Relaxed crystal structures

Rb2Sn2O3 (Pmmn), relaxed in PBE:
{"group": "Pmmn", "origin": 2, "cell": {"a": 6.227, "b": 8.799, "c": 6.287}, "sites": [["Rb", "2a", 0.25, 0.25, 0.76], ["Rb", "2b", 0.25, 0.75, 0.7514], ["Sn", "4e", 0.25, 0.9849, 0.2195], ["O", "4c", 0, 0, 0], ["O", "2b", 0.25, 0.75, 0.264]]}

Rb2Sn2O3 (C2/m), relaxed in PBE:
{"group": "C2/m", "cell": {"a": 12.555, "b": 8.831, "c": 8.854, "beta": 135.39}, "sites": [["Rb", "4i", 0.2462, 0, 0.2512], ["Rb", "4i", 0.2502, 0, 0.7495], ["Sn", "8j", 0.0146, 0.7654, 0.2488], ["O", "4f", 0.25, 0.25, 0.5], ["O", "4g", 0, 0.7454, 0], ["O", "4i", 0.9935, 0, 0.2473]]}
